Relaxed structures: P63/mmc MoS2(0001) on R-3c Al2O3(0001)

7 cells of MoS2(0001) on 3 of Al2O3(0001), with [1-540] along [10-10]; the film is strained by −2.1% and −2.1% in the plane and +1.5% along its normal. The learned potential PET-MAD placed the film on the substrate, for up to three pairs of terminations. DFT then relaxed up to 6 Å on each side of the interface, with the rest of the substrate held and the rest of the film rigid, and the same atoms of each slab alone.

The strained slab of P63/mmc MoS2(0001) alone (28 Mo and 56 S atoms), relaxed in r2SCAN+rVV10:
84
Lattice="0 8.2256 0 -7.1236 -4.1128 0 0 0 35.84" pbc="T T F"
S -5.819 -2.802 7.003
S -4.802 0.135 7.003
S -1.749 0.723 7.003
S -6.837 2.486 7.003
S -3.784 3.073 7.003
S -0.731 3.66 7.003
S -2.767 6.011 7.003
Mo -6.159 -1.041 8.577
Mo -3.106 -0.453 8.577
Mo -0.053 0.134 8.577
Mo -5.142 1.897 8.577
Mo -2.089 2.485 8.576
Mo -4.124 4.835 8.577
Mo -1.071 5.422 8.576
S -5.82 -2.801 10.15
S -1.749 0.724 10.15
S -6.838 2.487 10.15
S -0.732 3.661 10.15
S -4.803 0.136 10.15
S -3.785 3.074 10.15
S -2.767 6.012 10.15
S -6.162 -1.043 13.195
S -3.109 -0.455 13.195
S -0.056 0.133 13.195
S -5.144 1.895 13.195
S -2.091 2.483 13.195
S -4.127 4.833 13.195
S -1.074 5.42 13.195
Mo -5.823 -2.806 14.77
Mo -4.806 0.132 14.77
Mo -1.753 0.719 14.77
Mo -6.841 2.482 14.77
Mo -3.788 3.069 14.77
Mo -0.735 3.657 14.77
Mo -2.77 6.007 14.77
S -6.162 -1.043 16.345
S -3.109 -0.455 16.345
S -0.056 0.132 16.345
S -5.144 1.895 16.345
S -2.092 2.482 16.345
S -4.127 4.833 16.345
S -1.074 5.42 16.345
S -5.823 -2.808 19.493
S -4.806 0.13 19.493
S -1.752 0.717 19.493
S -6.841 2.48 19.493
S -3.788 3.067 19.493
S -0.735 3.655 19.493
S -2.77 6.005 19.493
Mo -6.161 -1.046 21.069
Mo -3.108 -0.458 21.069
Mo -0.056 0.129 21.069
Mo -5.144 1.892 21.069
Mo -2.091 2.479 21.069
Mo -4.126 4.83 21.069
Mo -1.073 5.417 21.069
S -5.823 -2.807 22.643
S -4.805 0.131 22.643
S -1.752 0.718 22.643
S -6.841 2.481 22.643
S -3.788 3.068 22.643
S -0.735 3.656 22.643
S -2.77 6.006 22.643
S -6.158 -1.04 25.689
S -3.105 -0.453 25.689
S -0.052 0.135 25.689
S -5.14 1.897 25.689
S -2.087 2.485 25.689
S -4.122 4.835 25.689
S -1.07 5.423 25.689
Mo -5.819 -2.805 27.263
Mo -4.802 0.132 27.263
Mo -1.749 0.72 27.263
Mo -6.837 2.482 27.263
Mo -3.784 3.07 27.263
Mo -0.731 3.658 27.263
Mo -2.766 6.008 27.263
S -6.159 -1.041 28.837
S -3.106 -0.454 28.837
S -0.053 0.134 28.837
S -5.141 1.897 28.837
S -2.088 2.484 28.837
S -4.124 4.834 28.837
S -1.071 5.422 28.837
